Relaxed crystal structures

Na2S2 (P-62m), relaxed in r2SCAN:
{"group": "P-62m", "cell": {"a": 7.587, "c": 5.366}, "sites": [["Na", "3f", 0.3103, 0, 0], ["Na", "3g", 0.6439, 0, 0.5], ["S", "2e", 0, 0, 0.3016], ["S", "4h", "1/3", "2/3", 0.1999]]}

Na2S2 (P63/mmc), relaxed in r2SCAN:
{"group": "P6_3/mmc", "cell": {"a": 4.457, "c": 10.215}, "sites": [["Na", "2a", 0, 0, 0], ["Na", "2c", "1/3", "2/3", 0.25], ["S", "4f", "1/3", "2/3", 0.6443]]}

Na2O2 (P-62m), relaxed in r2SCAN:
{"group": "P-62m", "cell": {"a": 6.156, "c": 4.435}, "sites": [["Na", "3f", 0.2999, 0, 0], ["Na", "3g", 0.6342, 0, 0.5], ["O", "2e", 0, 0, 0.3289], ["O", "4h", "1/3", "2/3", 0.1731]]}

KNa3S4 (P-3m1), relaxed in r2SCAN:
{"group": "P-3m1", "cell": {"a": 4.53, "c": 10.932}, "sites": [["K", "1a", 0, 0, 0], ["Na", "1b", 0, 0, 0.5], ["Na", "2d", "1/3", "2/3", 0.2683], ["S", "2d", "2/3", "1/3", 0.1704], ["S", "2d", "2/3", "1/3", 0.3671]]}

Na2S2 (Immm), relaxed in r2SCAN:
{"group": "Immm", "cell": {"a": 4.31, "b": 7.725, "c": 5.613}, "sites": [["Na", "4h", 0, 0.2921, 0.5], ["S", "4i", 0, 0, 0.1908]]}

Na2S2 (Pnnm), relaxed in r2SCAN:
{"group": "Pnnm", "cell": {"a": 4.39, "b": 5.575, "c": 7.736}, "sites": [["Na", "4f", 0, 0.5, 0.2873], ["S", "4g", 0.0471, 0.1886, 0]]}

Na2S2 (Pmm2), relaxed in r2SCAN:
{"group": "Pmm2", "cell": {"a": 8.901, "b": 4.94, "c": 4.932}, "sites": [["S", "1a", 0, 0, 0], ["Na", "2e", 0.1811, 0, 0.4972], ["Na", "2f", 0.175, 0.5, -0.0166], ["S", "2f", 0.3077, 0.5, 0.4791], ["S", "1d", 0.5, 0.5, 0.7166]]}

Na2S2 (Cmce), relaxed in r2SCAN:
{"group": "Cmce", "cell": {"a": 7.647, "b": 7.75, "c": 6.082}, "sites": [["Na", "8e", 0.25, 0.3539, 0.25], ["S", "8f", 0, 0.0976, 0.1247]]}

KNa3S4 (P-6m2), relaxed in r2SCAN:
{"group": "P-6m2", "cell": {"a": 4.715, "c": 10.003}, "sites": [["K", "1c", "1/3", "2/3", 0], ["Na", "1f", "2/3", "1/3", 0.5], ["Na", "2g", 0, 0, 0.2509], ["S", "2i", "2/3", "1/3", 0.1084], ["S", "2h", "1/3", "2/3", 0.3921]]}

KNa3S4 (Pmm2), relaxed in r2SCAN:
{"group": "Pmm2", "cell": {"a": 4.543, "b": 5.537, "c": 7.824}, "sites": [["S", "2g", 0, 0.1943, 0], ["S", "2h", 0.5, 0.3082, 0.4765], ["Na", "1c", 0.5, 0, 0.1767], ["Na", "1b", 0, 0.5, 0.2996], ["K", "1a", 0, 0, 0.633], ["Na", "1d", 0.5, 0.5, 0.8398]]}

KNa3S4 (P-6m2), relaxed in r2SCAN:
{"group": "P-6m2", "cell": {"a": 4.51, "c": 11.189}, "sites": [["K", "1c", "1/3", "2/3", 0], ["Na", "1d", "1/3", "2/3", 0.5], ["Na", "2i", "2/3", "1/3", 0.2634], ["S", "2g", 0, 0, 0.1675], ["S", "2g", 0, 0, 0.3595]]}

Na2S2 (P21/c), relaxed in r2SCAN:
{"group": "P2_1/c", "cell": {"a": 5.591, "b": 4.521, "c": 8.863, "beta": 120.59}, "sites": [["Na", "4e", 0.2386, 0.0527, 0.2163], ["S", "4e", 0.1895, 0.5662, 0.0073]]}
